Relaxed structures: R3m MoS2(0001) on P212121 BaSiO3(001)

6 cells of MoS2(0001) on 2 of BaSiO3(001), with [10-10] along [010]; the film is strained by +1.3% and −4.1% in the plane and +1.2% along its normal. The learned potential PET-MAD placed the film on the substrate, for up to three pairs of terminations. DFT then relaxed up to 6 Å on each side of the interface, with the rest of the substrate held and the rest of the film rigid, and the same atoms of each slab alone.

The interface (12 Ba, 24 Mo, 36 O, 48 S and 12 Si atoms), relaxed in r2SCAN+rVV10:
132
Lattice="0 5.5765 0 -9.1388 0 0 0 0 56" pbc="T T F"
O -5.666 2.272 7.483
O -1.097 2.272 7.483
Ba -7.881 3.793 7.774
Ba -3.311 3.793 7.774
O -5.672 5.154 8.27
O -1.102 5.154 8.27
Si -5.368 1.128 8.54
Si -0.798 1.128 8.54
O -8.299 1.173 8.921
O -3.729 1.173 8.921
O -6.013 1.515 10.049
O -1.443 1.515 10.049
Si -7.636 1.656 10.368
Si -3.067 1.656 10.368
O -7.934 3.227 10.557
O -3.364 3.227 10.557
Ba -5.594 4.535 11.224
Ba -1.025 4.535 11.224
O -7.98 0.664 11.573
O -3.41 0.664 11.573
O -5.727 3.43 13.607
O -1.158 3.43 13.607
Ba -8.085 1.756 13.93
Ba -3.515 1.756 13.93
O -5.74 0.448 14.518
O -1.171 0.448 14.518
Si -6.04 4.471 14.781
Si -1.471 4.471 14.781
O -7.663 4.358 15.15
O -3.093 4.358 15.15
O -5.378 4.007 16.239
O -0.809 4.007 16.239
Si -8.325 3.893 16.608
Si -3.756 3.893 16.608
O -8.025 2.341 16.871
O -3.456 2.341 16.871
Ba -5.8 1.032 17.459
Ba -1.231 1.032 17.459
O -8.012 4.935 17.782
O -3.443 4.935 17.782
O -5.672 2.139 19.825
O -1.115 2.151 19.813
Ba -7.874 3.829 20.146
Ba -3.312 3.822 20.151
O -5.65 5.137 20.811
O -1.08 5.152 20.808
Si -5.346 1.127 21.019
Si -0.781 1.143 21.009
O -8.294 1.278 21.334
O -3.724 1.251 21.358
O -6.014 1.599 22.471
O -1.441 1.63 22.459
Si -7.651 1.689 22.834
Si -3.076 1.682 22.849
O -3.391 3.239 23.079
O -7.933 3.251 23.067
Ba -1.03 4.545 23.556
Ba -5.605 4.563 23.597
O -7.985 0.583 23.922
O -3.365 0.574 23.95
S -9.103 2.587 26.74
S -6.057 2.585 26.742
S -3.011 2.59 26.741
S -7.576 5.363 26.757
S -4.535 5.37 26.764
S -1.489 5.378 26.768
Mo -7.582 1.635 28.309
Mo -4.531 1.642 28.314
Mo -1.489 1.648 28.316
Mo -9.098 4.427 28.328
Mo -6.059 4.426 28.336
Mo -3.013 4.425 28.326
S -9.1 2.582 29.885
S -6.059 2.576 29.884
S -3.012 2.584 29.889
S -7.581 5.378 29.895
S -4.532 5.378 29.893
S -1.487 5.379 29.889
S -9.104 0.805 33.004
S -6.058 0.805 33.004
S -3.012 0.805 33.004
S -7.581 3.593 33.004
S -4.535 3.593 33.004
S -1.488 3.593 33.004
Mo -9.105 2.648 34.571
Mo -6.058 2.648 34.571
Mo -3.012 2.648 34.571
Mo -7.581 5.436 34.571
Mo -4.535 5.436 34.571
Mo -1.489 5.436 34.571
S -9.104 0.803 36.138
S -6.058 0.803 36.138
S -3.011 0.803 36.138
S -7.581 3.592 36.138
S -4.535 3.592 36.138
S -1.488 3.592 36.138
S -7.581 1.734 39.283
S -4.535 1.734 39.283
S -1.488 1.734 39.283
S -9.104 4.522 39.283
S -6.058 4.522 39.283
S -3.012 4.522 39.283
Mo -9.105 0.789 40.85
Mo -6.058 0.789 40.85
Mo -3.012 0.789 40.85
Mo -7.581 3.578 40.85
Mo -4.535 3.578 40.85
Mo -1.489 3.578 40.85
S -7.581 1.733 42.417
S -4.535 1.733 42.417
S -1.488 1.733 42.417
S -9.104 4.521 42.417
S -6.058 4.521 42.417
S -3.011 4.521 42.417
S -9.109 2.72 45.455
S -6.062 2.72 45.455
S -3.016 2.72 45.455
S -7.586 5.508 45.455
S -4.539 5.508 45.455
S -1.493 5.508 45.455
Mo -7.587 1.773 47.021
Mo -4.54 1.773 47.021
Mo -1.494 1.773 47.021
Mo -9.11 4.561 47.021
Mo -6.063 4.561 47.021
Mo -3.017 4.561 47.021
S -9.109 2.717 48.589
S -6.062 2.717 48.589
S -3.016 2.717 48.589
S -7.586 5.505 48.589
S -4.539 5.505 48.589
S -1.493 5.505 48.589

The strained slab of R3m MoS2(0001) alone (24 Mo and 48 S atoms), relaxed in r2SCAN+rVV10:
72
Lattice="0 5.5765 0 -9.1388 0 0 0 0 35.84" pbc="T T F"
S -9.121 2.614 7.041
S -6.075 2.614 7.04
S -3.028 2.614 7.04
S -7.598 5.401 7.04
S -4.552 5.402 7.041
S -1.505 5.402 7.04
Mo -7.599 1.67 8.607
Mo -4.553 1.67 8.607
Mo -1.507 1.67 8.607
Mo -9.122 4.458 8.607
Mo -6.076 4.458 8.607
Mo -3.03 4.458 8.607
S -9.122 2.617 10.173
S -6.075 2.617 10.174
S -3.029 2.617 10.173
S -7.599 5.405 10.174
S -4.552 5.406 10.173
S -1.506 5.405 10.173
S -9.122 0.802 13.215
S -6.076 0.802 13.215
S -3.03 0.802 13.215
S -7.599 3.591 13.215
S -4.553 3.591 13.215
S -1.507 3.591 13.215
Mo -9.123 2.646 14.782
Mo -6.076 2.646 14.782
Mo -3.03 2.646 14.782
Mo -7.599 5.434 14.782
Mo -4.553 5.434 14.782
Mo -1.507 5.434 14.782
S -9.122 0.801 16.349
S -6.076 0.801 16.349
S -3.03 0.801 16.349
S -7.599 3.589 16.349
S -4.553 3.589 16.349
S -1.506 3.589 16.349
S -7.599 1.732 19.494
S -4.553 1.732 19.494
S -1.507 1.732 19.494
S -9.122 4.52 19.494
S -6.076 4.52 19.494
S -3.03 4.52 19.494
Mo -9.123 0.787 21.061
Mo -6.076 0.787 21.061
Mo -3.03 0.787 21.061
Mo -7.599 3.575 21.061
Mo -4.553 3.575 21.061
Mo -1.507 3.575 21.061
S -7.599 1.73 22.628
S -4.553 1.73 22.628
S -1.506 1.73 22.628
S -9.122 4.519 22.628
S -6.076 4.519 22.628
S -3.03 4.519 22.628
S -9.127 2.718 25.666
S -6.08 2.718 25.666
S -3.034 2.718 25.666
S -7.604 5.506 25.666
S -4.557 5.506 25.666
S -1.511 5.506 25.666
Mo -7.605 1.77 27.232
Mo -4.558 1.77 27.232
Mo -1.512 1.77 27.232
Mo -9.128 4.559 27.232
Mo -6.081 4.559 27.232
Mo -3.035 4.559 27.232
S -9.127 2.714 28.8
S -6.08 2.714 28.8
S -3.034 2.714 28.8
S -7.604 5.502 28.8
S -4.557 5.502 28.8
S -1.511 5.502 28.8
